Relaxed structures from a DFT study of the Σ19 (331)[1-10] symmetric tilt grain boundary in CsCl-type RuAl

They can include metastable forms and reference structures, such as a clean host or a free molecule. Learned potentials proposed many of the starting structures, and made any amorphous part.

The cleaved cell (70 Al and 70 Ru atoms, net moment 2.2 μB), relaxed in r2SCAN:
140
Lattice="8.4373 0 0 2.1093 9.1943 0 0 0 37.6544" pbc="T T F"
Al 3.171 1.399 7.02
Al 7.39 1.406 7.017
Ru 1.061 2.775 7.207
Ru 5.279 2.773 7.224
Al 3.169 4.203 7.599
Al 7.39 4.205 7.61
Ru 5.281 5.642 7.901
Ru 9.498 5.648 7.89
Al 3.17 7.055 8.226
Al 7.387 7.051 8.262
Ru 5.286 8.525 8.483
Ru 9.486 8.531 8.476
Al 1.057 0.817 8.868
Al 5.278 0.824 8.908
Ru 3.17 2.262 9.307
Ru 7.384 2.264 9.308
Al 1.058 3.708 9.584
Al 5.277 3.703 9.611
Ru 3.168 5.157 9.95
Ru 7.385 5.157 9.967
Al 5.279 6.61 10.278
Al 9.495 6.635 10.255
Ru 3.172 8.072 10.56
Ru 7.384 8.076 10.608
Al 3.169 0.305 10.946
Al 7.388 0.302 10.944
Ru 5.278 1.749 11.312
Ru 1.059 1.752 11.26
Al 3.171 3.212 11.659
Al 7.385 3.208 11.662
Ru 9.497 4.724 11.938
Ru 5.279 4.683 11.989
Al 7.382 6.149 12.33
Al 3.175 6.155 12.291
Ru 5.277 7.582 12.672
Ru 9.498 7.576 12.67
Al 3.166 9.001 12.937
Al 7.385 9.03 13.051
Ru 3.143 1.277 13.402
Ru 7.407 1.27 13.403
Al 1.06 2.832 13.53
Al 5.273 2.715 13.664
Ru 3.173 4.222 14.008
Ru 7.377 4.201 14.017
Al 9.491 5.639 14.391
Al 5.274 5.665 14.396
Ru 3.159 7.099 14.761
Ru 7.387 7.074 14.759
Al 5.32 8.569 15.058
Al 9.445 8.567 15.063
Ru 1.056 0.954 15.322
Ru 5.273 0.839 15.573
Al 3.219 2.269 15.764
Al 7.33 2.257 15.774
Ru 1.052 3.559 15.981
Ru 5.28 3.686 16.015
Al 3.152 5.096 16.401
Al 7.402 5.128 16.394
Ru 5.152 6.773 16.879
Ru 9.606 6.754 16.873
Ru 3.169 8.463 16.898
Al 7.377 8.056 16.974
Ru 3.162 3.135 18.131
Ru 7.382 3.153 18.125
Al 1.063 4.576 18.128
Al 1.05 1.684 18.236
Al 5.276 1.702 18.223
Al 5.262 4.602 18.154
Ru 5.331 9.193 18.371
Ru 9.428 9.193 18.361
Al 3.16 7.877 19.29
Ru 5.291 6.547 19.54
Ru 9.469 6.537 19.523
Al 7.381 7.936 19.453
Al 3.158 4.988 19.941
Al 7.382 5 19.943
Ru 1.048 3.511 20.253
Ru 5.274 3.515 20.259
Al 3.157 2.067 20.46
Al 7.384 2.064 20.451
Ru 1.052 0.665 20.757
Ru 5.271 0.713 20.807
Al 5.27 8.459 21.192
Al 9.491 8.455 21.185
Ru 3.158 6.94 21.579
Ru 7.383 6.928 21.651
Al 5.261 5.471 21.932
Al 9.499 5.468 21.922
Ru 3.16 4.008 22.279
Ru 7.383 4.02 22.268
Al 1.051 2.55 22.608
Al 5.274 2.57 22.633
Ru 3.157 1.134 22.899
Ru 7.385 1.128 22.895
Al 3.164 8.905 23.246
Al 7.378 8.917 23.265
Ru 5.274 7.429 23.606
Ru 9.488 7.428 23.603
Al 7.379 5.943 24.008
Al 3.163 5.967 23.96
Ru 1.06 4.504 24.309
Ru 5.262 4.511 24.322
Al 7.38 3.056 24.621
Al 3.162 3.03 24.666
Ru 1.037 1.622 25.012
Ru 5.289 1.619 25.016
Al 3.161 0.177 25.302
Al 7.384 0.174 25.309
Ru 3.149 7.91 25.668
Ru 7.399 7.909 25.677
Al 9.484 6.43 25.97
Al 5.281 6.458 25.985
Ru 3.164 4.992 26.346
Ru 7.381 4.945 26.384
Al 1.072 3.538 26.733
Al 5.257 3.527 26.732
Ru 3.165 2.102 27.08
Ru 7.384 2.105 27.099
Al 1.078 0.641 27.369
Al 5.251 0.64 27.37
Ru 5.272 8.381 27.686
Ru 9.492 8.412 27.733
Al 3.171 6.924 28.035
Al 7.373 6.925 28.043
Ru 5.28 5.48 28.347
Ru 9.485 5.517 28.351
Al 3.157 4.075 28.742
Al 7.388 4.04 28.826
Ru 5.27 2.548 29.19
Ru 1.057 2.554 29.182
Al 3.162 1.079 29.415
Ru 7.384 1.11 29.397
Ru 3.151 8.865 29.738
Ru 7.394 8.867 29.735
Al 5.273 7.419 30.047
Al 9.491 7.462 30.119
Ru 3.16 6.022 30.415
Ru 7.383 6.029 30.443
Al 5.274 4.625 30.637
Al 9.49 4.621 30.637
